Relaxed point defects in V5SiC2 (I4/mcm)

Each is one defect in a periodic cell, named by the atoms that it adds and removes. Nearby atoms may have rearranged, and its site needn't be the most stable one. Unless it was free, the lattice is the bulk crystal's, which may come from another functional.

Pd in place of one V atom (C20PdSi10V49), relaxed in r2SCAN:
80
Lattice="8.5505 2.8502 -5.2182 -2.8502 8.5505 -5.2182 -2.8502 8.5505 5.2182" pbc="T T T"
V 3.747 10.51 -9.045
V 6.57 7.67 -6.637
V 4.798 9.455 -6.611
V 1.953 10.51 -6.613
V 3.743 12.293 -6.621
V 5.682 5.7 -5.223
C 2.02 6.544 -5.206
C -0.828 7.711 -5.221
C 4.862 7.729 -5.219
V 2.847 8.559 -5.215
C 0.834 9.391 -5.224
C 3.68 10.572 -5.221
V -0.022 11.408 -5.222
V 5.699 11.392 -5.217
C 2.004 12.234 -5.227
C 4.864 13.413 -5.212
V 2.845 14.25 -5.223
C 0.836 15.088 -5.227
C 3.682 16.266 -5.219
C 2.015 17.93 -5.219
V 7.655 4.802 -3.862
V 6.592 7.662 -3.853
V -0.89 9.441 -3.855
V 4.808 3.742 -3.824
V 1.961 4.811 -3.816
V -1.956 6.596 -3.83
V 3.748 6.599 -3.82
V 0.887 7.659 -3.827
V 4.809 9.439 -3.831
V 1.949 10.513 -3.827
V 3.738 12.292 -3.836
V 0.904 13.364 -3.845
V -0.884 15.16 -3.843
V 1.956 16.209 -3.829
Pd -1.951 12.299 -3.503
Si 2.847 2.851 -2.606
Si 0.001 5.697 -2.607
Si 5.709 5.705 -2.618
Si -2.843 8.555 -2.616
Si 2.849 8.558 -2.614
Si 0.029 11.393 -2.588
Si 5.699 11.395 -2.621
Si 2.843 14.25 -2.617
Si -2.854 14.28 -2.59
Si 0.002 17.104 -2.612
V 3.752 4.813 -1.409
V 1.961 6.602 -1.411
V -0.891 7.647 -1.393
V 4.8 7.658 -1.399
V 0.901 9.439 -1.387
V 3.749 10.507 -1.391
V -3.765 12.282 -1.352
V 1.964 12.302 -1.386
V 4.809 13.361 -1.407
V 0.897 15.153 -1.385
V -1.946 16.209 -1.389
V 0.889 3.739 -1.341
V -1.966 10.483 -1.349
V -0.848 13.4 -1.327
C 0.84 1.931 -0.1
C -0.917 3.691 -0.099
C 2.037 4.888 -0.056
V 0.006 5.681 -0.004
C -2.014 6.532 -0.007
C 0.835 7.706 -0.005
V 2.853 8.55 -0.005
C -0.834 9.377 0.001
C 2.023 10.568 0.005
V 0.005 11.394 0.004
V 5.696 11.379 -0.009
C -2.006 12.242 0.009
C 3.685 12.234 -0.006
C 0.838 13.417 0.009
V -2.851 14.252 0.002
V -0.887 7.65 1.39
V 0.896 9.443 1.39
V -1.958 10.508 1.392
V -3.742 12.292 1.392
V -1.962 6.597 3.825
V -0.879 9.418 3.802

Pd in place of one Si atom (C20PdSi9V50), relaxed in r2SCAN:
80
Lattice="8.5505 2.8502 -5.2182 -2.8502 8.5505 -5.2182 -2.8502 8.5505 5.2182" pbc="T T T"
V 6.596 7.658 -6.606
V 4.785 9.397 -6.577
V 1.959 10.51 -6.606
V 3.698 12.32 -6.577
V 5.701 5.709 -5.221
C 2.016 6.53 -5.217
C -0.835 7.707 -5.214
C 4.867 7.716 -5.213
V 2.848 8.544 -5.214
C 0.842 9.382 -5.219
C 3.69 10.557 -5.222
V 0.011 11.404 -5.221
C 2.017 12.239 -5.213
C 4.859 13.416 -5.222
V 2.845 14.257 -5.214
C 0.831 15.09 -5.216
C 3.683 16.263 -5.219
C 2.009 17.941 -5.214
V 7.636 4.857 -3.858
V -1.93 6.547 -3.858
V -0.842 9.47 -3.858
V 0.848 19.036 -3.857
V 4.808 3.745 -3.83
V 1.961 4.808 -3.824
V 3.745 6.596 -3.823
V 0.899 7.659 -3.83
V 6.591 7.664 -3.825
V 4.808 9.446 -3.821
V 1.965 10.514 -3.825
V -1.954 12.298 -3.83
V 3.747 12.298 -3.821
V 0.898 13.361 -3.824
V -0.891 15.145 -3.824
V 1.961 16.208 -3.829
Si 2.855 2.852 -2.608
Si 0.007 5.698 -2.609
Si 5.7 5.707 -2.608
Pd -2.847 8.552 -2.606
Si 2.852 8.552 -2.607
Si 0.008 11.406 -2.609
Si -2.847 14.251 -2.608
Si 2.853 14.254 -2.608
Si -0.001 17.099 -2.608
V 0.9 3.743 -1.39
V 3.744 4.814 -1.39
V 1.963 6.59 -1.39
V -0.841 7.634 -1.359
V 4.806 7.661 -1.39
V 0.898 9.444 -1.387
V 3.746 10.509 -1.397
V -1.929 10.558 -1.359
V -3.739 12.297 -1.388
V 1.962 12.299 -1.39
V -0.884 13.362 -1.39
V 4.81 13.36 -1.398
V 0.891 15.143 -1.389
V -1.956 16.206 -1.39
C 0.848 2.014 0.004
C -0.827 3.691 -0.001
C 2.025 4.864 0.001
V 0.011 5.697 0.004
C -2.002 6.538 -0.004
C 0.84 7.716 0.005
V -2.847 8.552 0.025
V 2.846 8.55 -0.002
C -0.833 9.397 -0.004
C 2.014 10.572 -0.001
V 0.008 11.411 0.004
C -2.011 12.239 0.005
C 3.691 12.247 0.004
C 0.841 13.424 0.001
V -2.845 14.245 -0.002
V -0.891 7.657 1.397
V 0.892 9.441 1.393
V -1.952 10.508 1.397
V -3.735 12.291 1.393
Si -2.847 8.552 2.611
V -1.954 6.594 3.821
V -0.889 9.445 3.821
V -2.847 8.552 5.198

Pd in place of one C atom (C19PdSi10V50), relaxed in r2SCAN:
80
Lattice="8.5505 2.8502 -5.2182 -2.8502 8.5505 -5.2182 -2.8502 8.5505 5.2182" pbc="T T T"
V 4.786 13.317 -9.059
V 3.747 10.515 -9.05
Si 5.701 11.394 -7.829
V 6.566 7.683 -6.614
V 4.801 9.465 -6.604
V 1.969 10.508 -6.611
V 3.768 12.308 -6.614
V 5.686 5.701 -5.217
C 2.028 6.531 -5.217
C -0.83 7.694 -5.217
C 4.861 7.728 -5.217
V 2.862 8.553 -5.217
C 0.863 9.34 -5.217
C 3.679 10.589 -5.217
V 0.05 11.254 -5.217
C 2.027 12.224 -5.217
C 4.879 13.429 -5.217
V 2.877 14.258 -5.217
C 0.807 15.056 -5.217
C 3.69 16.272 -5.217
C 2.018 17.922 -5.217
V 2.856 19.919 -5.217
V 4.807 3.753 -3.828
V 1.962 4.812 -3.834
V -1.95 6.585 -3.824
V 3.747 6.599 -3.82
V 0.909 7.647 -3.824
V 6.566 7.684 -3.82
V -0.875 9.403 -3.814
V 4.801 9.465 -3.83
V 1.969 10.508 -3.823
V -2.117 12.128 -3.758
V 3.768 12.308 -3.82
V 1.949 16.198 -3.819
V 1.086 13.333 -3.719
V -0.921 15.338 -3.717
Si 2.839 2.868 -2.578
Si 0.017 5.688 -2.578
Si 5.751 5.726 -2.634
Si 2.877 8.601 -2.63
Si -0.011 11.418 -2.638
Si 5.701 11.394 -2.605
Si -2.833 14.238 -2.638
Si 2.901 14.276 -2.582
Si 0.027 17.151 -2.586
V 0.733 3.577 -1.458
V 3.937 4.783 -1.498
V 1.93 6.788 -1.499
V 4.799 7.648 -1.398
V -0.904 7.673 -1.402
V 0.901 9.472 -1.394
V -1.943 10.496 -1.392
V 3.747 10.515 -1.384
V -3.735 12.301 -1.387
V 1.957 12.303 -1.388
V 4.786 13.317 -1.375
V -0.888 13.362 -1.382
V 0.897 15.149 -1.397
V -1.941 16.198 -1.392
C 0.845 1.954 0.001
C -0.885 3.694 0.001
Pd 2.094 4.947 0.001
V -0.147 5.759 0.001
C -2.063 6.572 0.001
C 0.816 7.73 0.001
V -2.853 8.575 0.001
V 2.854 8.575 0.001
C -0.812 9.39 0.001
C 2.018 10.574 0.001
V 0.011 11.402 0.001
C -2.006 12.231 0.001
C 3.667 12.213 0.001
C 0.834 13.423 0.001
V -2.846 14.25 0.001
V -0.904 7.673 1.404
V 0.9 9.472 1.397
V -1.943 10.496 1.395
V -3.735 12.301 1.389
V -1.949 6.585 3.826
V -0.875 9.403 3.817
